Relaxed crystal structures

Lu2W3O12 (R-3c), relaxed in r2SCAN:
{"group": "R-3c", "cell": {"a": 9.864, "c": 25.484}, "sites": [["Lu", "12c", 0, 0, 0.142], ["W", "18e", 0.2792, 0, 0.25], ["O", "36f", 0.1557, 0.9616, 0.1948], ["O", "36f", 0.2013, 0.1672, 0.096]]}

Y2W3O12 (R-3c), relaxed in r2SCAN:
{"group": "R-3c", "cell": {"a": 10.005, "c": 25.8}, "sites": [["Y", "12c", 0, 0, 0.1417], ["W", "18e", 0.2786, 0, 0.25], ["O", "36f", 0.157, 0.9623, 0.1955], ["O", "36f", 0.2044, 0.1696, 0.0959]]}

Y2W3O12 (P213), relaxed in r2SCAN:
{"group": "P2_13", "cell": {"a": 11.483}, "sites": [["Y", "4a", 0.5873, 0.5873, 0.5873], ["Y", "4a", 0.8666, 0.8666, 0.8666], ["W", "12b", 0.6277, 0.4514, 0.2737], ["O", "12b", 0.6402, 0.4999, 0.4199], ["O", "12b", 0.7621, 0.469, 0.1996], ["O", "12b", 0.5887, 0.3018, 0.2732], ["O", "12b", 0.518, 0.5329, 0.2016]]}

Dy2W3O12 (R-3c), relaxed in r2SCAN:
{"group": "R-3c", "cell": {"a": 10.003, "c": 25.784}, "sites": [["Dy", "12c", 0, 0, 0.1415], ["W", "18e", 0.2782, 0, 0.25], ["O", "36f", 0.1565, 0.9621, 0.1954], ["O", "36f", 0.2047, 0.1696, 0.0959]]}

Sc2W3O12 (R-3c), relaxed in r2SCAN:
{"group": "R-3c", "cell": {"a": 9.581, "c": 24.767}, "sites": [["Sc", "12c", 0, 0, 0.1421], ["W", "18e", 0.2801, 0, 0.25], ["O", "36f", 0.1529, 0.9602, 0.1933], ["O", "36f", 0.1952, 0.162, 0.0962]]}

Lu2W3O12 (Ia-3d), relaxed in r2SCAN:
{"group": "Ia-3d", "cell": {"a": 13.568}, "sites": [["Lu", "16a", 0, 0, 0], ["W", "24d", 0.375, 0, 0.25], ["O", "96h", 0.9517, 0.038, 0.1509]]}

Ho2W3O12 (R-3c), relaxed in r2SCAN:
{"group": "R-3c", "cell": {"a": 9.964, "c": 25.677}, "sites": [["Ho", "12c", 0, 0, 0.1416], ["W", "18e", 0.2786, 0, 0.25], ["O", "36f", 0.1566, 0.9624, 0.1952], ["O", "36f", 0.2036, 0.1689, 0.0958]]}
